Computed properties of K3Na3O2S (Cm)

This crystal was derived from K6O2Se (P-31m; itself a constructed crystal) by replacing Se by S, then replacing 50% of the K by Na in an ordered pattern.

Structure relaxed by PBEsol in our DFT code. Also run on that structure: the hybrid HSE06 (Quantum ESPRESSO). Relaxed separately: the machine-learned potential MACE-MPA-0.

Computing times, on virtual CPUs of a shared AMD EPYC server
Method | k-points | One run
PBEsol (our DFT code) | 4×4×4 | 39 s on 1 CPU
r2SCAN (our DFT code) | 4×4×4 | 38 s on 1 CPU
mTASK (VASP) | 4×4×4 | not given
HSE06 (Quantum ESPRESSO) | 2×2×2 | not given
HSEsol (VASP) | 2×2×2 | not given
MACE-MPA-0 | n/a | under 1 s on 1 CPU
One run is the wall time to compute the 9-atom cell from scratch, at fixed geometry with those k-points, plus any analysis of its bands, orbitals and charges, which differs between methods.

The formation energy's elemental references include the S8 molecule.

{"space_group": "Cm (No. 8)", "abc_angstrom": [6.4, 10.965, 6.17], "angles": [90, 90.05, 90], "sites": [["O", "4b", 0.0113, 0.3315, 0.9895], ["Na", "2a", 0.6383, 0, 0.1573], ["K", "2a", 0.3944, 0, 0.7315], ["K", "4b", 0.1953, 0.1872, 0.2439], ["Na", "4b", 0.3236, 0.3153, 0.8169], ["S", "2a", 0.9067, 0, 0.5106]]}

Band gap (eV): PBEsol gives 1.14, HSE06 gives 2.31
Formation energy (eV/atom): PBEsol gives −1.081, MACE-MPA-0 gives −1.114
Volume per atom (Å³): PBEsol gives 24.05, MACE-MPA-0 gives 25.05
Bulk modulus (GPa): PBEsol gives 21, MACE-MPA-0 gives 19

In PBEsol the gap is indirect; the valence edge is mainly O p; the conduction edge is mainly K s and Na s. mTASK in the program VASP disagrees on the band gap, giving 4.74 eV.

At 0 K, PBEsol finds no imaginary vibration at the zone centre. Its PBEsol energy of mixing from K6O2S and Na6O2S in the P-31m structure is −6 meV/atom.